Relaxed surfaces of Y2AuTe (Cmcm)

Miller indices refer to the conventional cell with roughly a = 4.1 Å, b = 23.7 Å, c = 4.5 Å. A slab's termination, or an adsorbate's site, needn't be the most stable one. Unless it was free, the lattice is the bulk crystal's, which may come from another functional.

A (010) slab (2 Au, 2 Te and 4 Y atoms), relaxed in r2SCAN+rVV10:
8
Lattice="4.0459 0 0 0 4.4519 0 0 0 24.4148" pbc="T T F"
Te 0 1.113 7.543
Y 2.023 3.339 8.34
Y 0 1.113 10.789
Au 2.023 3.339 11.204
Au 2.023 1.113 13.211
Y 0 3.339 13.626
Y 2.023 1.113 16.074
Te 0 3.339 16.872
